Relaxed structures from a DFT study of the aqueous cleavage of the Si-O bond of SiF3-OSi(OH)3 (a cluster model of SiO2) by H2F3⁻; 3 further explicit waters

They can include metastable forms and fragments. Learned potentials proposed many of the starting structures.

The reactants' complex (6 F, 11 H, 7 O and 2 Si atoms, charge -1, singlet), relaxed in B3LYP-D4 in a continuum of water:
26
pbc="F F F"
O 2.519 -2.343 -0.299
Si 1.592 -1.024 -0.054
O 1.438 -0.159 -1.428
O 2.147 -0.15 1.185
O 0.109 -1.633 0.295
Si -1.091 -2.542 0.746
F -1.323 -2.56 2.312
F -2.456 -2.158 0.042
F -0.826 -4.059 0.345
F 1.749 2.419 -1.353
F -1.935 0.235 1.668
F 0.053 3.135 0.008
O -1.151 -0.045 -2.456
O -1.98 1.454 -0.376
O 0.44 1.583 2.205
H 3.42 -2.234 -0.638
H 1.6 0.824 -1.408
H 1.536 0.534 1.598
H -1.971 0.753 0.747
H 0.941 2.783 -0.705
H -0.218 -0.189 -2.179
H -1.545 -0.931 -2.489
H -1.722 0.875 -1.146
H -1.254 2.122 -0.289
H 0.322 2.236 1.477
H -0.394 1.071 2.192

The products' complex (6 F, 11 H, 7 O and 2 Si atoms, charge -1, singlet), relaxed in B3LYP-D4 in a continuum of water:
26
pbc="F F F"
O 0.395 1.401 -1.543
Si 1.073 2.444 -0.496
O 1.821 3.659 -1.282
O 2.271 1.591 0.269
O 0.001 3.06 0.563
Si -2.073 -0.347 1.224
F -1.289 -0.212 -0.303
F -3.553 0.009 0.503
F -0.525 -0.703 1.933
F -2.287 -2.019 0.926
F -2.782 -0.497 2.743
F -1.776 1.323 1.505
O 1.731 -0.938 0.77
O -1.07 -3.204 -1.192
O 1.342 -2.063 -1.425
H -0.254 0.763 -1.164
H 1.289 4.351 -1.703
H 2.785 2.021 0.97
H 0.445 -2.501 -1.369
H 2.018 0.01 0.59
H -0.671 2.446 0.943
H 1.255 -1.381 -2.11
H 1.574 -1.409 -0.17
H -1.032 -4.148 -0.979
H 0.836 -0.873 1.224
H -1.523 -2.783 -0.426

An intermediate (6 F, 11 H, 7 O and 2 Si atoms, charge -1, singlet), relaxed in B3LYP-D4 in a continuum of water:
26
pbc="F F F"
O -0.16 0.048 -2.897
Si 1.078 -0.473 -1.983
O 2.352 -0.49 -3.005
O 0.796 -1.963 -1.328
O 1.256 0.514 -0.711
Si 2.067 0.755 0.695
F 3.203 -0.446 0.379
F 0.959 1.992 1.13
F 1.604 -0.058 2.049
F 3.263 1.859 0.796
F -2.42 1.081 2.665
F -2.185 0.517 -1.26
O -1.596 2.065 0.419
O -1.651 -1.77 0.12
O -1.073 -0.845 2.502
H -0.982 0.263 -2.388
H 3.201 -0.827 -2.682
H 0.742 -2.723 -1.928
H -1.996 1.744 1.28
H -1.968 -0.981 -0.377
H -1.87 1.319 -0.402
H -1.277 -1.234 1.589
H -0.135 -0.572 2.468
H -0.805 -1.997 -0.32
H -1.784 0.177 2.616
H -0.618 2.046 0.574

An intermediate (6 F, 11 H, 7 O and 2 Si atoms, charge -1, singlet), relaxed in B3LYP-D4 in a continuum of water:
26
pbc="F F F"
O -1.674 0.342 -2.662
Si -0.351 0.242 -1.698
O 0.52 -1.141 -1.968
O 0.668 1.469 -2.123
O -0.708 0.225 -0.151
Si -2.074 0.006 0.905
F -2.551 1.622 0.728
F -3.077 -0.477 -0.403
F -3.345 -0.262 1.995
F 2.287 -1.654 1.596
F -1.05 0.434 2.247
F -1.608 -1.668 1.143
O 2.303 2.078 0.074
O 0.585 -2.607 0.224
O 1.507 0.611 2.032
H -2.482 0.058 -2.191
H 0.916 -1.323 -2.833
H 0.275 2.312 -2.398
H 1.858 -0.362 1.85
H 1.762 1.928 -0.735
H 1.788 1.207 1.247
H 0.505 0.571 2.063
H -0.286 -2.281 0.608
H 0.648 -2.159 -0.671
H 2.208 3.023 0.274
H 1.376 -2.192 0.847

An intermediate (6 F, 11 H, 7 O and 2 Si atoms, charge -1, singlet), relaxed in B3LYP-D4 in a continuum of water:
26
pbc="F F F"
O 0.073 1.704 -2.766
Si 0.599 0.716 -1.593
O 1.531 -0.445 -2.217
O 1.49 1.496 -0.445
O -0.742 0.037 -0.859
Si -2.256 0.993 -0.167
F -1.158 2.247 0.167
F -2.458 1.632 -1.732
F -3.553 1.845 0.442
F 2.222 -2.141 -0.343
F -3.176 -0.347 -0.572
F -1.9 0.293 1.346
O 2.371 -0.404 1.305
O -0.406 -2.368 -0.134
O 0.246 -0.623 2.707
H -0.882 1.91 -2.713
H 1.894 -1.135 -1.597
H 0.981 2.14 0.079
H -0.517 -0.257 2.205
H 2.351 -1.225 0.604
H 1.534 -0.493 1.9
H 0.282 -0.116 3.533
H -0.651 -2.469 0.8
H -0.662 -0.954 -0.547
H 2.207 0.406 0.753
H 0.583 -2.444 -0.156
